Relaxed crystal structures

CrSbO4 (I41md), relaxed in r2SCAN+U+rVV10:
{"group": "I4_1md", "cell": {"a": 6.492, "c": 6.12}, "sites": [["Cr", "4a", 0, 0, 0], ["Sb", "4a", 0, 0, 0.5125], ["O", "8b", 0, 0.3042, 1.0049], ["O", "8b", 0, 0.3082, 0.5081]]}

CrSbO4 (Cmmm), relaxed in r2SCAN+U+rVV10:
{"group": "Cmmm", "cell": {"a": 6.375, "b": 6.54, "c": 3.086}, "sites": [["Cr", "2a", 0, 0, 0], ["Sb", "2c", 0.5, 0, 0.5], ["O", "4h", 0.1946, 0, 0.5], ["O", "4i", 0, 0.3046, 0]]}

CrSbO4 (P-421m), relaxed in r2SCAN+U+rVV10:
{"group": "P-42_1m", "cell": {"a": 4.594, "c": 6.121}, "sites": [["Cr", "2c", 0, 0.5, 0.1211], ["Sb", "2c", 0, 0.5, 0.6334], ["O", "4e", 0.3046, 0.8046, 0.1255], ["O", "4e", 0.3074, 0.8074, 0.621]]}

CrAsO4 (I41md), relaxed in r2SCAN+U+rVV10:
{"group": "I4_1md", "cell": {"a": 6.256, "c": 5.839}, "sites": [["Cr", "4a", 0, 0, 0], ["As", "4a", 0, 0, 0.5171], ["O", "8b", 0, 0.309, 0.9916], ["O", "8b", 0, 0.3092, 0.5231]]}

CrAsO4 (P21/c), relaxed in r2SCAN+U+rVV10:
{"group": "P2_1/c", "cell": {"a": 5.854, "b": 4.424, "c": 5.266, "beta": 123.61}, "sites": [["Cr", "2a", 0, 0, 0], ["As", "2b", 0.5, 0, 0], ["O", "4e", 0.1728, 0.3237, 0.3059], ["O", "4e", 0.6435, 0.288, 0.3155]]}

CrAsO4 (Cmmm), relaxed in r2SCAN+U+rVV10:
{"group": "Cmmm", "cell": {"a": 6.153, "b": 6.386, "c": 2.886}, "sites": [["Cr", "2a", 0, 0, 0], ["As", "2c", 0.5, 0, 0.5], ["O", "4h", 0.2099, 0, 0.5], ["O", "4i", 0, 0.313, 0]]}
